Relaxed structures from a DFT study of one Ne atom in amorphous Si4O5N2

They can include metastable forms, forms that only their symmetry keeps from distorting, and reference structures, such as a clean host or a free molecule. Many lattices were held, and may come from another functional. Learned potentials proposed many of the starting structures, and made any amorphous part.

A cell of the film with one added Ne (20 N, 1 Ne, 50 O and 40 Si atoms), relaxed in r2SCAN+rVV10:
111
Lattice="11.4349 -0.0912 0.0639 -0.0918 11.4043 0.1485 0.0654 0.1486 11.1513" pbc="T T T"
O 7.43 5.521 0.285
Si 4.66 2.618 0.385
Si 1.974 7.771 0.423
Si 1.473 10.512 0.409
O 6.221 3.077 0.587
O 0.442 7.326 0.607
Si 7.668 2.352 0.74
N 3.497 3.811 0.916
O 9.156 7.468 0.866
N 2.959 6.519 1.046
N 7.188 0.731 1.095
O 11.007 2.249 1.11
N 2.438 9.303 1.117
O 7.667 9.54 1.223
N 9.731 11.213 1.171
N 4.302 1.185 1.287
O 10.201 5.158 1.262
N 5.602 7.321 1.326
O 0.956 0.049 1.408
Si 10.528 6.761 1.373
Si 5.684 0.289 1.804
Si 11.03 0.767 1.803
Si 8.192 10.947 1.837
Si 6.46 8.711 1.928
O 8.465 3.074 1.959
N 5.27 9.982 1.992
Si 4.179 6.838 2.227
Si 9.258 4.411 2.362
Si 3.62 9.633 2.389
Si 3.28 4.062 2.649
Si 3.379 1.22 2.771
O 8.109 5.454 2.863
O 1.823 1.581 3.044
O 1.705 4.379 3.017
O 10.834 7.109 2.955
O 3.735 8.153 3.114
N 4.322 5.378 3.16
O 7.291 8.112 3.228
O 3.21 10.979 3.249
O 5.764 0.777 3.392
O 10.826 0.907 3.405
O 3.867 2.714 3.373
O 10.366 4.045 3.488
O 7.986 11.046 3.514
Si 7.755 6.692 3.84
Si 0.43 4.248 4.033
Si 0.711 1.435 4.192
Si 7.048 0.502 4.366
Si 10.773 6.872 4.537
Si 5.21 5.238 4.635
O 7.752 1.946 4.747
O 6.451 6.284 4.733
O 0.581 2.88 4.907
O 5.892 3.793 4.937
N 9.103 6.673 4.911
N 0.338 5.615 5.056
O 1.126 0.337 5.267
O -0.02 8.18 5.334
Si 7.164 3.136 5.694
O 4.187 5.592 5.841
N 6.258 11.307 6.008
O 8.212 4.318 6.103
Si 8.711 5.838 6.335
Si 0.437 5.591 6.751
Si 0.416 8.385 6.896
O 1.396 9.651 6.939
Si 0.787 11.15 6.876
O 6.689 2.392 7.064
Si 5.824 1.015 7.179
O 10.233 5.765 7.171
O 8.283 10.005 7.272
Si 6.691 10.191 7.295
O 10.636 11.051 7.278
Si 4.441 5.614 7.44
O 4.311 1.54 7.535
N 8.211 6.927 7.51
N 1.106 6.951 7.531
O 0.95 4.324 7.57
O 6.093 8.7 7.551
O 1.608 0.583 7.847
O 5.943 5.995 7.818
N 10.462 8.493 7.926
O 4.051 4.144 7.965
Si 9.675 9.996 8.047
O 3.624 6.833 8.095
Si 6.755 7.346 8.244
Si 9.709 7.004 8.349
O 6.168 11.281 8.431
Si 3.826 2.683 8.608
Si 2.211 6.857 8.857
N 2.197 2.649 9.2
Si 1.267 4.064 9.173
Si 1.431 1.136 9.344
O 9.38 10.393 9.61
N 2.156 5.39 9.82
N 9.809 6.367 9.814
O 4.714 2.507 9.941
N 7.035 7.501 9.935
O 2.209 8.062 9.937
N 11.214 1.058 9.98
O 11.273 3.724 9.96
Ne 4.648 9.586 10.065
O 2.353 0.187 10.302
O 4.86 5.721 10.521
O 8.895 2.53 10.699
Si 10.54 2.493 10.702
Si 8.53 6.784 10.735
Si 10.4 10.976 10.718
O 0.222 10.029 10.8
Si 3.347 5.376 11.104
Si 6.144 6.552 11.084

A cell of the film with one added Ne (20 N, 1 Ne, 50 O and 40 Si atoms), relaxed in r2SCAN+rVV10:
111
Lattice="11.4349 -0.0912 0.0639 -0.0918 11.4043 0.1485 0.0654 0.1486 11.1513" pbc="T T T"
O 7.459 5.515 0.279
Si 4.687 2.616 0.379
Si 2.006 7.771 0.414
Si 1.503 10.513 0.399
O 6.249 3.074 0.582
O 0.472 7.327 0.598
Si 7.696 2.351 0.737
N 3.524 3.808 0.91
O 9.186 7.464 0.859
N 2.987 6.516 1.038
N 7.218 0.73 1.094
O 11.035 2.25 1.104
N 2.47 9.304 1.103
O 7.699 9.538 1.221
N 9.76 11.212 1.169
N 4.332 1.182 1.281
O 10.234 5.157 1.257
N 5.631 7.317 1.318
O 0.988 0.051 1.399
Si 10.56 6.76 1.367
Si 5.713 0.286 1.798
Si 11.06 0.768 1.797
Si 8.222 10.945 1.838
Si 6.489 8.708 1.919
O 8.494 3.074 1.955
N 5.3 9.978 1.978
Si 4.208 6.833 2.217
Si 9.289 4.41 2.356
Si 3.649 9.63 2.376
Si 3.31 4.059 2.643
Si 3.41 1.216 2.767
O 8.14 5.453 2.855
O 10.865 7.11 2.949
O 1.855 1.576 3.045
O 1.735 4.376 3.013
O 3.761 8.149 3.098
N 4.353 5.375 3.152
O 7.317 8.108 3.221
O 3.239 10.973 3.24
O 5.788 0.766 3.389
O 10.855 0.909 3.397
O 3.899 2.711 3.366
O 10.397 4.044 3.483
O 8.012 11.042 3.513
Si 7.784 6.69 3.833
Si 0.46 4.247 4.029
Si 0.739 1.433 4.188
Si 7.072 0.495 4.365
Si 10.802 6.871 4.532
Si 5.238 5.235 4.629
O 7.773 1.941 4.745
O 6.482 6.279 4.727
O 0.61 2.879 4.903
O 5.916 3.79 4.938
N 9.132 6.67 4.904
N 0.368 5.615 5.05
O 1.144 0.33 5.262
O 0.006 8.179 5.331
Si 7.188 3.13 5.694
Ne 3.917 9.076 5.744
O 4.214 5.594 5.832
N 6.283 11.303 6.01
O 8.238 4.313 6.098
Si 8.737 5.833 6.327
Si 0.463 5.592 6.746
Si 0.435 8.385 6.895
O 1.409 9.654 6.947
Si 0.801 11.152 6.874
O 6.714 2.385 7.064
Si 5.844 1.01 7.178
O 10.259 5.763 7.164
O 8.3 10.003 7.278
Si 6.707 10.186 7.299
O 10.651 11.052 7.277
Si 4.466 5.612 7.431
O 4.332 1.54 7.528
N 8.234 6.921 7.502
N 1.129 6.953 7.529
O 0.977 4.324 7.565
O 6.115 8.693 7.556
O 1.625 0.593 7.837
O 5.968 5.987 7.815
N 10.48 8.491 7.923
O 4.072 4.143 7.955
Si 9.694 9.994 8.048
O 3.649 6.831 8.083
Si 6.78 7.339 8.24
Si 9.732 6.999 8.343
O 6.172 11.272 8.432
Si 3.85 2.684 8.602
Si 2.24 6.857 8.85
N 2.222 2.65 9.198
Si 1.292 4.065 9.167
Si 1.455 1.139 9.337
O 9.403 10.391 9.612
N 2.183 5.391 9.813
N 9.835 6.36 9.807
O 4.741 2.509 9.933
N 7.063 7.496 9.931
O 2.249 8.064 9.929
N 11.239 1.058 9.976
O 11.298 3.724 9.955
O 2.38 0.187 10.29
O 4.888 5.716 10.515
O 8.922 2.529 10.694
Si 10.566 2.494 10.697
Si 8.558 6.779 10.73
Si 10.426 10.976 10.715
O 0.25 10.029 10.793
Si 3.374 5.372 11.097
Si 6.173 6.545 11.078

A cell of the film with one added Ne (20 N, 1 Ne, 50 O and 40 Si atoms), relaxed in r2SCAN+rVV10:
111
Lattice="11.4349 -0.0912 0.0639 -0.0918 11.4043 0.1485 0.0654 0.1486 11.1513" pbc="T T T"
O 7.408 5.515 0.29
Si 4.629 2.614 0.389
Si 1.951 7.765 0.43
Si 1.445 10.505 0.412
O 6.189 3.079 0.594
O 0.418 7.319 0.61
Si 7.635 2.352 0.736
N 3.468 3.805 0.925
O 9.134 7.457 0.879
N 7.148 0.729 1.075
O 10.976 2.242 1.108
N 2.934 6.512 1.056
N 2.414 9.297 1.119
O 7.638 9.533 1.213
N 9.697 11.209 1.169
N 4.267 1.178 1.283
O 10.181 5.146 1.266
N 5.577 7.312 1.332
O 0.924 0.041 1.411
Si 10.508 6.748 1.381
Si 5.65 0.283 1.793
Si 10.998 0.762 1.801
Si 8.151 10.947 1.821
Si 6.437 8.704 1.928
O 8.436 3.065 1.958
N 5.245 9.974 1.987
Si 4.155 6.83 2.233
Si 9.237 4.397 2.365
Si 3.595 9.625 2.391
Si 3.255 4.054 2.658
Si 3.363 1.21 2.781
O 8.094 5.444 2.869
O 1.679 4.362 3.027
O 10.822 7.089 2.964
O 1.805 1.562 3.057
O 3.712 8.147 3.119
N 4.298 5.371 3.167
O 7.278 8.106 3.225
O 3.187 10.966 3.253
O 5.709 0.778 3.385
O 10.798 0.906 3.401
O 3.845 2.707 3.378
O 10.344 4.024 3.49
O 7.915 11.057 3.488
Si 7.74 6.686 3.842
Si 0.405 4.22 4.043
Si 0.686 1.411 4.195
Si 6.994 0.502 4.36
Si 10.764 6.843 4.545
Si 5.185 5.239 4.642
O 7.704 1.941 4.744
O 6.434 6.279 4.732
Ne 9.814 9.908 4.746
O 0.556 2.853 4.917
N 9.089 6.666 4.917
O 5.857 3.792 4.956
N 0.311 5.58 5.069
O 1.083 0.303 5.266
O 0.01 8.125 5.345
Si 7.131 3.128 5.703
O 4.164 5.603 5.845
N 6.22 11.298 6.008
O 8.186 4.307 6.106
Si 8.687 5.827 6.338
Si 0.411 5.573 6.764
Si 0.4 8.365 6.909
Si 0.757 11.137 6.886
O 1.368 9.639 6.961
O 6.662 2.377 7.071
Si 5.79 1.004 7.184
O 10.207 5.751 7.179
O 8.25 10.003 7.278
Si 6.655 10.179 7.296
O 10.609 11.046 7.301
Si 4.414 5.608 7.445
O 4.28 1.535 7.539
N 8.182 6.913 7.513
O 0.925 4.306 7.581
N 1.078 6.932 7.554
O 6.065 8.685 7.552
O 1.583 0.585 7.844
O 5.916 5.98 7.829
N 10.43 8.482 7.914
O 4.015 4.137 7.96
O 3.6 6.826 8.105
Si 9.644 9.984 8.052
Si 6.727 7.334 8.249
Si 9.682 6.994 8.351
O 6.122 11.263 8.432
Si 3.797 2.679 8.612
Si 2.189 6.845 8.871
N 2.171 2.64 9.213
Si 1.241 4.055 9.184
Si 1.402 1.128 9.345
O 9.35 10.374 9.617
N 2.132 5.38 9.831
N 9.785 6.369 9.821
O 4.69 2.511 9.942
N 7.007 7.495 9.94
O 2.196 8.056 9.945
N 11.184 1.049 9.979
O 11.244 3.718 9.965
O 2.323 0.176 10.302
O 4.834 5.712 10.53
O 8.864 2.528 10.695
Si 10.509 2.486 10.7
Si 8.506 6.781 10.743
Si 10.371 10.966 10.719
O 0.194 10.02 10.804
Si 3.322 5.368 11.115
Si 6.119 6.543 11.09
